Relaxed point defects in In3GaTe4 (I-42m)

Each is one defect in a periodic cell, named by the atoms that it adds and removes. Nearby atoms may have rearranged, and its site needn't be the most stable one. Unless it was free, the lattice is the bulk crystal's, which may come from another functional.

One Te vacancy (Ga6In18Te23), relaxed in r2SCAN+rVV10:
47
Lattice="8.4364 -8.4364 0 -4.2182 -4.2182 10.4486 -16.8729 -16.8729 20.8972" pbc="T T T"
In 4.235 -8.463 3.912
In -0.026 -4.201 3.912
Te -2.734 -2.734 5.281
In -0.036 -8.472 6.822
Ga -4.21 -4.21 6.955
Te 2.828 -11.174 8.64
Te -2.738 -5.608 8.64
Te -1.527 -9.964 8.661
Ga -0.039 -8.475 10.276
In 0.128 -12.711 10.767
In -4.275 -8.308 10.767
Te -1.419 -15.346 11.903
Te -6.91 -9.855 11.903
Te -2.742 -11.179 12.133
Te -5.83 -5.83 12.052
Ga -4.216 -12.652 13.761
In -8.381 -8.381 13.803
In -4.167 -16.859 14.395
In -8.423 -12.604 14.395
Te -2.767 -14.171 15.399
Te -5.735 -11.203 15.399
Te -6.978 -15.415 15.59
Te -9.886 -9.886 15.654
Ga -8.471 -16.908 17.229
In -12.666 -12.666 17.154
In -4.202 -16.848 17.981
In -8.412 -12.638 17.981
Te -6.989 -18.413 18.832
Te -9.976 -15.425 18.832
Te -11.188 -11.188 19.03
Te -11.198 -19.635 19.119
Te -14.135 -14.135 19.078
In -8.419 -16.855 20.693
Ga -12.649 -12.649 20.701
In -16.483 -16.483 21.201
In -8.419 -21.08 21.59
In -12.644 -16.856 21.59
Te -11.239 -22.628 22.358
Te -14.192 -19.676 22.358
Te -9.929 -18.366 22.554
Ga -16.93 -16.93 23.955
In -12.712 -21.148 24.228
Te -9.847 -23.816 25.666
Te -15.379 -18.283 25.666
Te -14.189 -22.625 26.078
In -12.731 -25.412 28.219
In -16.976 -21.168 28.219

One In vacancy (Ga6In17Te24, charge +1), loosely relaxed in r2SCAN+rVV10:
47
Lattice="8.4364 -8.4364 0 8.4364 8.4364 0 4.2182 4.2182 10.4486" pbc="T T T"
In 8.356 4.23 0.051
In 8.363 -4.264 0.52
Te 11.052 -2.715 1.581
Te 5.58 2.689 1.559
Te 14.034 2.665 1.59
Te 11.099 5.703 1.556
Te 6.874 -1.51 1.735
Te 15.266 -1.559 1.774
Te 9.819 -6.972 1.862
Te 9.837 1.5 1.911
In 12.5 -0.049 3.205
In 12.543 -4.24 3.418
Ga 16.733 -0.071 3.424
Ga 8.323 -0.047 3.435
In 12.611 4.227 3.43
In 4.13 -0.163 3.466
In 8.307 4.192 3.474
In 8.352 -4.298 4.089
Te 15.214 1.426 5.028
Te 6.819 1.472 5.027
Te 9.878 -1.467 5.052
Te 9.823 6.935 5.074
Te 11.051 2.744 5.248
Te 11.052 -5.739 5.273
Te 14.019 -2.73 5.3
Te 14.102 5.697 5.331
Ga 12.541 -4.218 6.91
In 8.384 0.06 6.909
In 16.826 0.078 6.924
Ga 12.551 4.196 6.914
In 8.327 4.446 6.987
In 12.757 8.557 6.981
In 12.521 0.043 7.291
In 16.806 4.175 7.587
Te 11.074 -2.718 8.527
Te 14.053 2.728 8.543
Te 11.125 5.752 8.535
Te 5.603 2.755 8.561
Te 15.277 -1.46 8.717
Te 15.314 6.946 8.724
Te 9.858 1.501 8.822
Te 18.275 1.513 8.854
Ga 16.752 0.011 10.413
In 8.373 4.248 10.412
In 20.974 4.219 10.42
In 12.634 4.279 10.41
Ga 16.814 8.383 10.408

One In vacancy (Ga6In17Te24, charge -1), relaxed in r2SCAN+rVV10:
47
Lattice="8.4364 -8.4364 0 8.4364 8.4364 0 4.2182 4.2182 10.4486" pbc="T T T"
In 12.645 -0.002 0.304
In 4.201 -0.009 0.361
In 8.443 4.218 0.69
Te 11.114 -2.711 1.401
Te 11.264 5.752 1.443
Te 5.572 2.648 1.492
Te 14.14 2.658 1.475
Te 15.319 -1.405 1.632
Te 6.84 -1.418 1.677
Te 1.604 1.441 1.784
Te 10.012 1.391 1.764
In 8.452 -4.205 3.147
In 12.626 -4.12 3.307
Ga 8.395 -0.034 3.331
In 12.741 4.238 3.325
Ga 8.435 8.419 3.316
In 8.399 4.231 3.807
In 12.649 0.046 4.112
In 4.237 0.02 4.283
Te 15.491 1.576 4.905
Te 9.781 -1.596 4.96
Te 7.039 1.577 4.954
Te 9.799 6.851 4.968
Te 11.081 -5.596 5.133
Te 11.08 2.835 5.11
Te 5.796 5.613 5.215
Te 14.262 5.594 5.254
In 8.512 0.067 6.828
In 16.877 0.056 6.807
Ga 4.195 4.185 6.798
Ga 12.648 4.198 6.804
In 12.649 -0.021 7.242
In 12.603 8.438 7.4
In 16.879 4.267 7.468
In 8.471 4.189 7.645
Te 11.25 -2.635 8.406
Te 14.038 2.63 8.433
Te 5.585 2.67 8.478
Te 11.256 5.751 8.46
Te 15.269 -1.414 8.587
Te 15.343 7.033 8.622
Te 10.067 1.398 8.745
Te 9.986 9.823 8.755
In 12.689 -4.103 10.317
Ga 16.795 -0.052 10.3
Ga 8.481 -0.045 10.308
In 12.691 4.191 10.325

One In vacancy (Ga6In17Te24, charge -3), relaxed in r2SCAN+rVV10:
47
Lattice="8.4364 -8.4364 0 8.4364 8.4364 0 4.2182 4.2182 10.4486" pbc="T T T"
In 3.765 0.046 0.111
In 8.352 4.712 0.337
In 12.748 -0.088 0.417
In 8.494 -4.646 0.462
Te 11.198 -2.739 1.471
Te 5.549 2.597 1.52
Te 14.013 2.648 1.515
Te 11.258 5.78 1.487
Te 6.848 -1.42 1.651
Te 10.04 1.376 1.748
Te 15.154 -1.505 1.784
Te 1.622 1.391 1.792
Ga 8.401 8.363 3.147
Ga 8.42 -0.06 3.295
In 4.276 4.269 3.405
In 12.729 4.305 3.376
In 8.442 4.106 3.547
In 8.479 -4.185 3.651
In 3.959 0.247 3.96
In 12.827 -0.087 4.15
Te 7.056 1.531 4.934
Te 15.511 1.536 4.859
Te 9.8 6.852 4.892
Te 9.81 -1.576 4.971
Te 11.146 2.791 5.134
Te 11.092 -5.503 5.318
Te 14.307 5.608 5.277
Te 5.808 5.563 5.376
In 8.487 0.05 6.833
Ga 12.686 4.181 6.821
In 8.498 8.478 6.756
Ga 12.68 -4.189 7.102
In 12.855 8.671 7.103
In 12.419 -0.17 7.229
In 8.551 4.22 7.516
In 17.016 4.32 7.756
Te 11.306 5.801 8.397
Te 14.035 2.612 8.453
Te 11.288 -2.589 8.616
Te 15.332 -1.414 8.562
Te 5.61 2.601 8.585
Te 15.299 7.037 8.62
Te 9.986 9.825 8.748
Te 10.015 1.416 8.758
Ga 8.404 -0.032 10.311
In 12.664 4.239 10.299
Ga 8.411 8.364 10.311

One In vacancy (Ga6In17Te24, charge -2, atomic moments summing to 0.6 μB), relaxed in r2SCAN+rVV10:
47
Lattice="8.4364 -8.4364 0 8.4364 8.4364 0 4.2182 4.2182 10.4486" pbc="T T T"
In 3.724 0.016 0.096
In 8.331 4.704 0.314
In 8.494 -4.656 0.492
In 12.788 -0.094 0.481
Te 11.189 -2.751 1.447
Te 5.567 2.611 1.525
Te 14.042 2.662 1.51
Te 11.245 5.751 1.454
Te 6.865 -1.42 1.65
Te 10.053 1.376 1.717
Te 15.157 -1.535 1.812
Te 1.617 1.391 1.777
Ga 8.411 8.356 3.155
Ga 8.425 -0.038 3.284
In 12.705 -4.162 3.396
In 12.734 4.32 3.361
In 8.445 4.149 3.597
In 8.479 -4.138 3.679
In 3.95 0.283 3.983
In 12.848 -0.083 4.338
Te 15.531 1.544 4.847
Te 9.835 -1.56 4.937
Te 7.046 1.542 4.919
Te 9.823 6.864 4.894
Te 11.146 2.802 5.107
Te 11.082 -5.496 5.303
Te 14.304 5.623 5.267
Te 5.803 5.566 5.363
In 8.476 0.044 6.809
Ga 12.681 4.184 6.803
In 8.486 8.464 6.756
Ga 12.67 -4.188 7.085
In 12.842 8.636 7.121
In 12.437 -0.151 7.346
In 8.553 4.214 7.505
In 16.997 4.297 7.747
Te 14.038 2.608 8.427
Te 11.297 5.793 8.383
Te 11.256 -2.589 8.589
Te 15.319 -1.434 8.565
Te 5.589 2.614 8.588
Te 15.314 7.018 8.602
Te 10.016 1.406 8.729
Te 9.977 9.821 8.736
Ga 8.414 -0.049 10.287
In 12.667 4.234 10.282
Ga 8.417 8.349 10.3

One Ga vacancy (Ga5In18Te24, charge +1), relaxed in r2SCAN+rVV10:
47
Lattice="8.4364 -8.4364 0 8.4364 8.4364 0 4.2182 4.2182 10.4486" pbc="T T T"
In 12.972 -0.374 0.05
In 3.999 -0.15 0.451
In 8.102 4.298 0.629
Te 11.192 -2.735 1.236
Te 11.089 5.673 1.226
Te 5.641 2.713 1.28
In 8.12 -3.846 1.438
Te 1.806 1.543 1.442
Te 14.037 2.775 1.389
Te 6.787 -1.265 1.582
Te 9.769 1.762 1.653
Te 6.965 6.838 1.671
In 12.757 -4.069 3.142
Ga 8.382 0.147 3.225
In 12.62 4.369 3.221
In 12.61 0.021 3.466
In 8.779 -5.485 3.588
Te 10.157 6.955 4.616
Te 9.859 -1.439 4.705
Te 6.766 1.544 4.8
Te 15.245 1.614 4.983
Te 11.256 2.653 4.993
Te 2.869 2.807 5.013
Te 14.076 -2.553 5.086
In 8.566 4.326 5.082
Te 14.256 5.639 5.149
In 12.663 8.162 5.483
In 8.542 8.403 6.372
In 8.43 0.055 6.587
Ga 12.623 -3.985 6.738
Ga 12.668 4.128 6.667
In 16.824 4.252 7.122
In 8.583 4.159 8.033
Te 11.21 5.702 8.231
Te 15.354 -1.434 8.282
Te 5.601 2.862 8.325
In 12.693 8.564 8.273
Te 18.286 1.45 8.433
Te 14.089 2.682 8.387
Te 15.408 6.967 8.446
Te 11.203 -2.604 8.456
Te 10.007 1.408 8.507
In 12.773 -0.055 9.12
Ga 8.373 8.369 10.031
Ga 8.424 -0.032 10.111
In 12.705 4.354 10.187
In 12.652 -4.185 10.412

One Ga vacancy (Ga5In18Te24, charge -1), relaxed in r2SCAN+rVV10:
47
Lattice="8.4364 -8.4364 0 8.4364 8.4364 0 4.2182 4.2182 10.4486" pbc="T T T"
In 16.878 0.018 0.112
In 12.86 -0.299 0.299
In 8.161 4.428 0.319
In 8.467 -4.306 0.396
In 4.006 0.037 0.377
Te 11.165 -2.773 1.403
Te 5.69 2.714 1.448
Te 14.088 2.695 1.521
Te 11.114 5.653 1.472
Te 6.962 -1.526 1.694
Te 1.637 1.603 1.697
Te 15.297 -1.539 1.789
Te 9.987 1.469 1.832
In 12.733 -4.129 3.303
Ga 8.439 -0.039 3.364
In 12.716 4.319 3.381
In 8.555 -4.51 3.79
In 3.988 0.072 3.807
In 12.951 0.132 3.932
In 8.503 4.513 3.873
Te 6.907 1.479 4.925
Te 9.925 -1.504 5.006
Te 15.328 1.732 5.072
Te 2.779 2.779 5.141
Te 10.145 6.836 5.107
Te 11.169 2.769 5.165
Te 14.14 -2.715 5.288
Te 14.205 5.736 5.293
In 16.882 0.017 6.563
In 8.407 0.041 6.808
Ga 12.665 4.214 6.841
Ga 4.224 4.21 6.922
In 16.758 4.225 7.344
In 12.593 8.364 7.27
In 12.473 0.023 7.354
In 8.591 4.349 7.437
Te 11.16 -2.779 8.546
Te 15.377 -1.454 8.5
Te 14.104 2.702 8.48
Te 11.252 5.72 8.533
Te 5.643 2.72 8.567
Te 15.324 6.947 8.614
Te 9.902 9.871 8.616
Te 9.894 1.447 8.75
Ga 8.411 8.36 10.21
Ga 16.814 8.347 10.321
In 12.741 4.235 10.389

One Ga vacancy (Ga5In18Te24, charge -3), relaxed in r2SCAN+rVV10:
47
Lattice="8.4364 -8.4364 0 8.4364 8.4364 0 4.2182 4.2182 10.4486" pbc="T T T"
In 3.935 0.182 0.043
In 16.892 0.023 0.137
In 12.838 -0.214 0.224
In 8.248 4.341 0.51
In 8.403 -4.149 0.688
Te 11.25 -2.702 1.405
Te 5.624 2.651 1.441
Te 14 2.633 1.509
Te 11.245 5.777 1.458
Te 6.853 -1.382 1.733
Te 1.741 1.5 1.709
Te 15.179 -1.432 1.756
Te 10.062 1.383 1.819
In 4.325 4.305 3.306
Ga 8.45 -0.014 3.381
In 12.701 4.307 3.375
In 8.457 4.62 3.611
In 8.558 -4.538 3.744
In 4.103 0.012 3.883
In 12.916 0.107 4.12
Te 9.809 -1.606 5.005
Te 7.055 1.603 4.957
Te 11.188 -5.61 5.129
Te 15.381 1.793 5.112
Te 10.026 6.739 5.084
Te 11.125 2.8 5.16
Te 5.789 5.633 5.317
Te 14.252 5.655 5.295
In 8.437 8.433 6.557
In 8.406 0.013 6.82
Ga 12.669 4.19 6.839
Ga 4.233 4.185 6.93
In 12.589 8.389 7.1
In 12.46 -0.053 7.285
In 8.661 4.293 7.364
In 16.743 4.125 7.54
Te 11.238 -2.733 8.542
Te 15.325 -1.4 8.498
Te 13.994 2.624 8.517
Te 11.3 5.775 8.489
Te 5.574 2.65 8.595
Te 15.25 7.022 8.632
Te 9.97 9.774 8.597
Te 9.97 1.377 8.741
Ga 8.41 8.369 10.206
Ga 16.808 8.371 10.318
In 12.696 4.259 10.391

One Ga vacancy (Ga5In18Te24, charge -2, atomic moments summing to 0.6 μB), loosely relaxed in r2SCAN+rVV10:
47
Lattice="8.4364 -8.4364 0 8.4364 8.4364 0 4.2182 4.2182 10.4486" pbc="T T T"
In 16.891 0.027 0.116
In 12.843 -0.234 0.275
In 4.019 0.055 0.274
In 8.195 4.387 0.481
In 8.433 -4.257 0.556
Te 11.204 -2.724 1.384
Te 5.642 2.673 1.444
Te 11.188 5.726 1.442
Te 14.04 2.656 1.52
Te 6.894 -1.451 1.695
Te 1.707 1.53 1.705
Te 15.241 -1.458 1.783
Te 10.041 1.42 1.817
In 12.737 -4.117 3.296
Ga 8.44 -0.028 3.358
In 12.715 4.327 3.362
In 8.479 4.483 3.749
In 8.563 -4.469 3.753
In 3.981 0.03 3.923
In 12.935 0.126 4.074
Te 6.981 1.537 4.928
Te 9.852 -1.557 4.995
Te 11.181 -5.627 5.116
Te 15.38 1.775 5.063
Te 11.148 2.806 5.134
Te 10.054 6.75 5.108
Te 5.776 5.667 5.273
Te 14.23 5.693 5.274
In 16.869 0.011 6.557
In 8.405 0.028 6.801
Ga 12.659 4.216 6.825
Ga 4.232 4.206 6.892
In 12.626 8.415 7.22
In 12.454 -0.021 7.277
In 16.755 4.169 7.479
In 8.623 4.343 7.51
Te 11.231 -2.75 8.531
Te 15.338 -1.417 8.481
Te 14.023 2.648 8.474
Te 11.302 5.775 8.513
Te 5.576 2.694 8.565
Te 15.283 6.992 8.623
Te 9.935 9.799 8.601
Te 9.953 1.394 8.737
Ga 8.4 8.359 10.196
Ga 16.823 8.356 10.308
In 12.734 4.244 10.385

One Te vacancy (Ga6In18Te23, charge -2), relaxed in r2SCAN+rVV10:
47
Lattice="8.4364 -8.4364 0 8.4364 8.4364 0 4.2182 4.2182 10.4486" pbc="T T T"
In 0.709 0.611 0.186
In 8.312 4.904 0.24
In 13.055 -0.098 0.347
In 8.5 -4.242 0.911
Te 11.328 -2.677 1.47
Te 5.502 2.505 1.485
Te 13.981 2.73 1.536
Te 11.227 5.848 1.484
Te 6.942 -1.51 1.686
Te 15.522 -1.104 1.762
Te 10.017 1.411 1.836
Ga 8.458 -0.073 3.35
In 8.336 4.198 3.312
Ga 9.053 9.006 3.316
In 4.203 4.139 3.364
In 12.59 4.303 3.396
In 4.232 -0.075 3.907
In 8.363 -4.249 4.01
In 12.954 -0.096 4.053
Te 6.981 1.483 4.936
Te 9.816 -1.608 5.028
Te 9.832 6.74 5.008
Te 15.381 1.648 5.077
Te 11.073 2.71 5.134
Te 11.008 -5.702 5.179
Te 5.733 5.497 5.298
Te 14.164 5.615 5.332
In 8.398 8.378 6.721
Ga 12.55 -4.308 6.944
In 8.367 -0.027 6.861
Ga 12.584 4.074 6.857
In 8.44 4.148 6.971
In 12.481 8.399 7.089
In 12.429 -0.198 7.203
In 16.765 4.216 7.758
Te 11.191 5.678 8.448
Te 5.545 2.558 8.473
Te 13.966 2.561 8.515
Te 11.244 -2.714 8.556
Te 15.243 -1.435 8.603
Te 9.972 1.369 8.728
Te 15.202 7.015 8.691
Te 9.957 9.766 8.693
In 8.232 4.256 10.19
Ga 8.345 -0.007 10.321
Ga 8.398 8.324 10.283
In 12.713 4.286 10.35

One interstitial In atom (Ga6In19Te24, charge +1), loosely relaxed in r2SCAN+rVV10:
49
Lattice="8.4364 -8.4364 0 8.4364 8.4364 0 4.2182 4.2182 10.4486" pbc="T T T"
In 4.196 -0.012 0.378
In 8.455 4.195 0.538
In 12.638 -0.031 1.089
Te 11.143 -2.775 1.432
Te 5.656 2.662 1.505
Te 14.155 2.707 1.476
Te 11.223 5.711 1.468
Te 6.978 6.934 1.619
Te 6.895 -1.493 1.673
Te 1.549 1.444 1.796
Te 9.903 1.464 1.751
In 8.427 -4.24 2.664
In 12.689 -4.163 3.334
Ga 8.401 -0.045 3.335
In 12.703 4.254 3.34
Ga 8.455 8.345 3.324
In 8.367 4.235 3.812
In 4.277 -0.035 4.045
In 12.632 0.072 4.076
Te 15.393 1.437 4.922
Te 9.927 -1.519 4.968
Te 7.019 1.508 4.964
Te 9.878 6.847 4.967
Te 2.797 2.681 5.145
Te 11.115 2.739 5.093
Te 5.76 5.672 5.252
Te 14.15 5.67 5.291
In 16.9 4.158 5.618
In 8.487 0.026 6.829
Ga 4.272 4.11 6.812
Ga 12.611 4.152 6.819
In 8.457 8.423 6.81
In 12.614 -0.135 7.115
In 12.616 8.417 7.357
In 8.487 4.167 7.504
Te 11.183 -2.774 8.379
Te 14.095 2.646 8.449
Te 11.207 5.699 8.444
Te 5.678 2.645 8.484
In 16.847 4.184 8.575
Te 6.962 6.886 8.616
Te 15.347 6.97 8.617
Te 9.967 1.461 8.735
Te 9.952 9.848 8.733
In 12.678 -0.03 10.103
Ga 8.425 -0.031 10.295
In 12.674 4.212 10.309
In 4.275 4.269 10.296
Ga 8.43 8.332 10.297

One interstitial In atom (Ga6In19Te24, charge +3), relaxed in r2SCAN+rVV10:
49
Lattice="8.4364 -8.4364 0 8.4364 8.4364 0 4.2182 4.2182 10.4486" pbc="T T T"
In 8.474 -8.31 0.108
In 8.481 0.123 0.089
Ga 4.227 4.215 0.093
Ga 12.643 4.243 0.078
In 4.209 0.02 0.587
In 8.463 -3.825 0.768
In 8.461 4.274 0.93
Te 11.244 -2.642 1.716
Te 5.604 2.663 1.731
Te 14.116 2.697 1.685
Te 11.278 5.803 1.717
Te 6.881 -1.357 1.871
Te 15.35 -1.446 1.86
Te 9.984 1.504 2.036
Te 1.618 1.381 2.061
In 12.676 0.043 2.313
In 8.484 -4.686 3.591
In 12.673 -4.189 3.598
Ga 8.382 0.038 3.577
In 12.746 4.271 3.569
Ga 8.463 8.311 3.586
In 8.4 4.214 4.082
In 4.202 0.003 4.454
Te 9.849 -1.493 5.198
In 12.655 0.056 5.202
Te 15.463 1.506 5.156
Te 6.991 1.611 5.193
Te 9.842 6.817 5.256
Te 11.069 -5.627 5.407
Te 11.134 2.855 5.38
Te 5.78 5.667 5.473
Te 14.261 5.708 5.482
In 16.96 4.59 6.734
Ga 12.647 4.3 7.04
Ga 12.654 -4.207 7.067
In 8.479 0.135 7.058
In 8.519 8.509 7.072
In 12.68 8.476 7.607
In 8.412 4.306 7.868
In 12.648 0.069 8.09
Te 11.234 -2.609 8.669
Te 5.61 2.705 8.718
Te 14.102 2.753 8.668
Te 11.244 5.837 8.674
Te 15.309 -1.378 8.843
Te 15.339 7.07 8.852
Te 10.009 1.526 8.97
Te 10.027 9.892 8.998
In 16.869 4.172 9.652

One interstitial In atom (Ga6In19Te24, charge +2, atomic moments summing to 0.6 μB), loosely relaxed in r2SCAN+rVV10:
49
Lattice="8.4364 -8.4364 0 8.4364 8.4364 0 4.2182 4.2182 10.4486" pbc="T T T"
In 4.154 0.062 0.177
In 8.469 4.255 0.654
Te 11.538 -2.47 1.494
Te 13.794 2.546 1.531
Te 11.218 5.885 1.65
Te 5.634 2.631 1.693
Te 15.265 -1.451 1.811
Te 6.869 -1.165 1.847
Te 10.083 1.523 1.928
Te 1.588 1.25 1.972
In 8.952 -2.94 2.612
In 7.901 -5.434 2.836
In 12.705 0.084 3.218
In 12.729 -4.115 3.494
Ga 8.41 0.294 3.538
In 12.649 4.289 3.474
Ga 8.427 8.173 3.557
In 8.348 4.297 3.792
In 4.227 0.057 4.295
Te 9.829 -1.438 5.1
Te 15.469 1.502 5.161
Te 6.976 1.724 5.184
Te 9.92 6.768 5.182
Te 11.094 -5.546 5.269
Te 11.079 2.837 5.299
Te 14.239 5.649 5.364
Te 5.808 5.709 5.409
In 12.608 0.082 6.317
In 16.934 4.353 6.562
In 8.443 0.145 7.012
Ga 4.245 4.234 6.968
Ga 12.648 4.232 6.952
In 8.585 8.436 7.018
In 12.635 8.493 7.398
In 8.59 4.209 7.45
Te 11.27 -2.598 8.566
Te 5.628 2.69 8.618
Te 14.04 2.652 8.587
Te 11.275 5.812 8.586
Te 15.236 7.108 8.743
Te 6.953 6.944 8.802
Te 10.036 1.464 8.936
Te 10.096 9.878 8.903
In 16.833 4.269 9.621
In 12.728 -0.064 9.967
Ga 8.29 0.136 10.398
In 21.037 4.228 10.445
In 12.801 4.356 10.436
Ga 8.561 8.306 10.394

One interstitial Ga atom (Ga7In18Te24, charge +1), loosely relaxed in r2SCAN+rVV10:
49
Lattice="8.4364 -8.4364 0 8.4364 8.4364 0 4.2182 4.2182 10.4486" pbc="T T T"
In 4.181 -0.011 0.352
In 8.458 4.176 0.572
In 12.654 -0.031 0.97
Te 11.153 -2.767 1.44
Te 5.632 2.643 1.5
Te 14.147 2.69 1.492
Te 11.234 5.712 1.46
Te 6.968 6.944 1.622
Te 6.893 -1.477 1.678
Te 1.56 1.435 1.782
Te 9.931 1.434 1.757
In 8.397 -4.212 2.81
In 12.677 -4.18 3.34
Ga 8.451 8.358 3.324
Ga 8.413 -0.051 3.351
In 12.707 4.266 3.35
In 8.35 4.228 3.79
In 4.271 -0.051 4.073
In 12.665 0.095 4.061
Te 15.435 1.489 4.93
Te 9.901 -1.548 4.996
Te 7.027 1.519 4.965
Te 9.857 6.831 4.96
Te 11.112 2.749 5.098
Te 2.737 2.721 5.164
Te 5.767 5.655 5.244
Te 14.212 5.637 5.286
Ga 16.917 4.166 5.574
In 8.477 0.025 6.835
Ga 4.259 4.122 6.808
Ga 12.632 4.15 6.81
In 8.464 8.43 6.804
In 12.597 -0.118 7.146
In 12.609 8.441 7.323
In 8.503 4.19 7.543
Te 11.186 -2.753 8.381
Te 14.097 2.634 8.436
In 16.851 4.188 8.41
Te 11.238 5.708 8.436
Te 5.668 2.643 8.471
Te 6.946 6.915 8.606
Te 15.323 6.97 8.612
Te 9.975 1.44 8.745
Te 9.966 9.845 8.725
In 12.646 -0.085 10.234
Ga 8.423 -0.051 10.296
In 12.689 4.201 10.306
In 4.273 4.257 10.294
Ga 8.428 8.342 10.293

One interstitial Ga atom (Ga7In18Te24, charge +3), relaxed in r2SCAN+rVV10:
49
Lattice="8.4364 -8.4364 0 8.4364 8.4364 0 4.2182 4.2182 10.4486" pbc="T T T"
In 4.139 0.027 0.005
In 8.503 4.276 0.602
Te 11.388 -2.538 1.568
Te 13.972 2.652 1.605
Te 11.298 5.887 1.6
Te 5.584 2.611 1.662
Te 15.247 -1.482 1.772
Te 7.004 -1.251 1.815
Te 1.542 1.258 1.938
Te 10.095 1.578 1.899
Ga 8.941 -2.877 2.575
In 8.089 -5.277 2.922
In 12.705 0.072 3.222
Ga 8.45 0.304 3.486
In 4.273 4.27 3.505
In 12.664 4.33 3.49
Ga 8.388 8.169 3.502
In 8.33 4.256 3.713
In 4.209 0.083 4.243
Te 9.828 -1.493 5
Te 15.457 1.501 5.055
Te 6.994 1.708 5.141
Te 9.868 6.815 5.177
Te 11.058 -5.55 5.303
Te 11.074 2.872 5.278
Te 5.814 5.678 5.385
Te 14.235 5.683 5.384
In 12.589 0.068 6.35
In 16.955 4.484 6.639
Ga 12.659 -4.182 6.967
In 8.433 0.097 6.955
Ga 12.638 4.25 6.95
In 8.584 8.539 6.984
In 8.485 4.259 7.309
In 12.634 8.476 7.375
Te 11.267 -2.534 8.55
Te 5.607 2.706 8.616
Te 14.088 2.679 8.553
Te 11.263 5.819 8.594
Te 15.33 -1.407 8.704
Te 10.066 1.477 8.825
Te 15.311 7.101 8.784
Te 10.039 9.893 8.949
In 16.866 4.306 9.701
In 12.75 0.055 10.035
Ga 8.424 0.145 10.381
In 20.981 4.249 10.413
In 12.859 4.383 10.392
Ga 8.476 8.294 10.382

One interstitial Ga atom (Ga7In18Te24, charge +2, atomic moments summing to 0.6 μB), relaxed in r2SCAN+rVV10:
49
Lattice="8.4364 -8.4364 0 8.4364 8.4364 0 4.2182 4.2182 10.4486" pbc="T T T"
In 4.207 0.086 0.143
In 8.525 4.308 0.579
Te 11.418 -2.552 1.502
Te 13.896 2.616 1.553
Te 11.266 5.901 1.63
Te 5.647 2.647 1.658
Te 15.245 -1.462 1.761
Te 6.978 -1.271 1.822
Te 1.556 1.265 1.944
Te 10.083 1.546 1.911
Ga 8.979 -2.866 2.668
In 8.017 -5.27 2.876
In 12.701 0.047 3.179
In 12.708 -4.143 3.475
Ga 8.413 0.28 3.506
In 12.649 4.307 3.482
Ga 8.384 8.192 3.51
In 8.32 4.268 3.708
In 4.209 0.065 4.234
Te 9.82 -1.479 5.029
Te 15.448 1.525 5.087
Te 6.992 1.717 5.156
Te 9.863 6.792 5.157
Te 11.079 -5.549 5.264
Te 11.053 2.877 5.3
Te 5.802 5.69 5.381
Te 14.239 5.673 5.366
In 12.567 0.083 6.283
In 16.969 4.441 6.604
Ga 12.646 4.246 6.948
Ga 12.668 -4.186 6.957
In 8.509 0.165 6.982
In 8.549 8.49 6.973
In 12.626 8.498 7.35
In 8.517 4.235 7.396
Te 11.272 -2.551 8.551
Te 5.614 2.703 8.607
Te 14.07 2.669 8.554
Te 11.276 5.822 8.585
Te 15.378 -1.464 8.749
Te 15.291 7.14 8.732
Te 10.081 1.485 8.933
Te 10.05 9.911 8.871
In 16.82 4.306 9.668
In 12.751 0 10.043
Ga 8.357 0.143 10.397
In 21.009 4.254 10.415
In 12.829 4.364 10.411
Ga 8.545 8.32 10.362

One interstitial Te atom (Ga6In18Te25, charge +2), relaxed in r2SCAN+rVV10:
49
Lattice="8.4364 -8.4364 0 8.4364 8.4364 0 4.2182 4.2182 10.4486" pbc="T T T"
In 8.518 -8.188 0.033
In 8.31 -0.088 0.009
Te 8.709 -3.918 0.412
In 4.226 0.142 0.645
Te 11.077 -2.756 1.478
Te 5.666 2.73 1.577
Te 14.118 2.733 1.628
Te 11.223 5.797 1.584
Te 15.419 -1.416 1.762
Te 6.588 -1.244 1.904
Te 9.832 1.444 1.89
In 12.651 0.147 2.029
In 8.464 4.255 1.983
Te 1.672 1.385 2.059
In 8.555 -4.611 3.279
In 12.623 -4.245 3.453
Ga 8.231 0.064 3.491
In 12.759 4.396 3.461
Ga 8.516 8.289 3.513
In 12.627 -0.041 4.968
Te 15.418 1.392 5.047
In 8.503 4.253 5.029
Te 9.781 -1.454 5.054
Te 10.118 6.96 5.129
Te 6.859 1.566 5.156
Te 11.248 2.805 5.239
Te 2.786 2.662 5.334
Te 5.694 5.687 5.329
Te 14.165 5.88 5.402
In 16.876 4.392 6.28
In 12.659 8.52 6.365
Ga 12.66 4.35 6.928
In 8.616 8.533 6.912
In 8.476 0.159 6.965
Ga 4.201 4.194 6.97
In 12.7 -0.038 7.903
In 8.524 4.216 8.045
Te 11.181 -2.681 8.535
Te 14.106 2.835 8.507
Te 11.168 5.763 8.587
Te 7.017 6.988 8.603
Te 5.684 2.82 8.658
Te 15.416 7 8.773
Te 10.001 1.515 8.884
Te 18.406 1.593 8.903
In 16.755 4.203 9.42
In 12.703 8.498 9.425
Ga 8.468 8.401 10.344
Ga 8.433 0.013 10.439
